Relaxed structures from a DFT study of the aqueous cleavage of the Ga-O bond of Ga(OH)2(H2O)-OZn(OH)(H2O)2 (a cluster model of an oxide of In, Ga, Zn or Sn, such as IGZO or ITO) by F⁻; 3 further explicit waters

They can include metastable forms and fragments. Learned potentials proposed many of the starting structures.

The reactants' complex (1 F, 1 Ga, 15 H, 10 O and 1 Zn atoms, charge -1, singlet), relaxed in B3LYP-D4 in a continuum of water:
28
pbc="F F F"
O 2.302 2.508 0.524
Zn 1.595 1.001 -0.408
O 2.813 -0.29 -1.422
O 0.349 1.697 -1.88
O 0.456 -0.309 0.554
Ga -0.083 -1.941 -0.21
O -0.828 -3.064 1.064
O -1.385 -1.615 -1.497
O 1.539 -2.495 -0.956
F -1.58 1.035 1.457
O -2.055 0.989 -1.142
O -0.099 3.277 1.64
O -2.649 -1.285 2.271
H 2.924 2.231 1.212
H 3.724 -0.327 -1.09
H 2.417 -1.219 -1.302
H -0.615 1.493 -1.632
H 0.401 2.656 -2.017
H -0.171 -3.368 1.708
H -2.12 -2.243 -1.431
H 1.423 -3.112 -1.694
H -0.313 0.179 0.961
H -1.918 0.02 -1.309
H -1.968 1.067 -0.156
H 0.786 3.019 1.277
H -0.645 2.457 1.586
H -2.277 -0.415 1.992
H -2.024 -1.948 1.899

The products' complex (1 F, 1 Ga, 15 H, 10 O and 1 Zn atoms, charge -1, singlet), relaxed in B3LYP-D4 in a continuum of water:
28
pbc="F F F"
O 0.735 -2.834 0.342
Zn -0.601 -1.677 -0.45
O -2.388 -2.147 -1.017
O 0.282 -0.544 -1.916
O -1.005 -0.343 1.106
Ga 1.958 1.658 0.573
O 0.125 1.99 0.447
O 2.507 0.788 2.114
O 2.402 0.634 -0.903
F 2.805 3.286 0.487
O 0.977 -1.441 2.632
O -1.259 1.674 -1.919
O -3.527 0.199 -1.402
H 1.532 -2.855 -0.207
H -2.378 -2.668 -1.832
H -3.984 0.41 -0.575
H 1.138 -0.153 -1.562
H -0.295 0.253 -2.069
H -0.154 2.725 1.014
H 2.473 1.368 2.89
H 3.167 0.062 -0.736
H -0.407 -0.659 1.831
H 1.026 -2.008 1.811
H 1.582 -0.678 2.462
H -2.107 1.223 -1.68
H -0.821 1.888 -1.061
H -0.66 0.566 0.879
H -3.126 -0.718 -1.256

An intermediate (1 F, 1 Ga, 15 H, 10 O and 1 Zn atoms, charge -1, singlet), relaxed in B3LYP-D4 in a continuum of water:
28
pbc="F F F"
O 1.042 2.912 1.172
Zn 0.056 1.749 -0.012
O 1.447 0.775 -1.203
O -1.543 2.066 -1.074
O -0.618 0.255 1.187
Ga -1.33 -1.376 0.495
O -2.702 -0.113 -0.473
O -2.716 -2.154 1.462
O -0.92 -2.087 -1.198
F 0.136 -2.352 1.332
O -0.023 -0.475 -3.078
O 2.577 1.112 2.359
O 2.379 -1.017 0.604
H 1.566 3.561 0.683
H 1.826 0.05 -0.633
H 0.962 0.323 -1.948
H -1.331 2.134 -2.016
H -2.272 0.778 -0.796
H -3.094 -0.529 -1.255
H -2.365 -2.845 2.04
H -0.246 -2.775 -1.097
H 0.069 0.047 1.838
H -0.747 0.113 -3.342
H -0.423 -1.095 -2.395
H 2.195 0.97 3.237
H 2.012 1.834 1.937
H 1.593 -1.545 0.879
H 2.466 -0.316 1.295

A reactant or product on its own (1 Ga, 9 H, 7 O and 1 Zn atoms, singlet), relaxed in B3LYP-D4 in a continuum of water:
18
pbc="F F F"
O -1.766 -0.683 -3.042
Zn -0.853 -0.131 -1.487
O -1.655 1.372 -0.321
O 0.998 0.694 -1.856
O -0.3 -1.306 0.049
Ga 0.773 -0.483 1.394
O -0.47 0.799 1.933
O 1.454 -1.656 2.628
O 2.139 0.405 0.481
H -2.63 -1.054 -2.815
H -1.282 1.26 0.613
H -2.621 1.342 -0.241
H 1.544 0.648 -1.005
H 0.982 1.625 -2.127
H -0.065 1.53 2.424
H 0.753 -2.093 3.135
H 0.032 -2.173 -0.229
H 2.968 -0.097 0.465

A reactant or product on its own (6 H, 4 O and 1 Zn atoms, singlet), relaxed in B3LYP-D4 in a continuum of water:
11
pbc="F F F"
O 0.284 1.68 -1.224
Zn 0.459 0.072 -0.226
O 1.708 -1.346 -0.029
O 0.015 0.818 1.713
O -1.341 -1.064 -0.374
H 0.632 1.57 -2.12
H 2.607 -1.037 -0.209
H -0.225 0.143 2.369
H -0.705 1.47 1.74
H -2.127 -0.537 -0.595
H -1.307 -1.767 -1.044
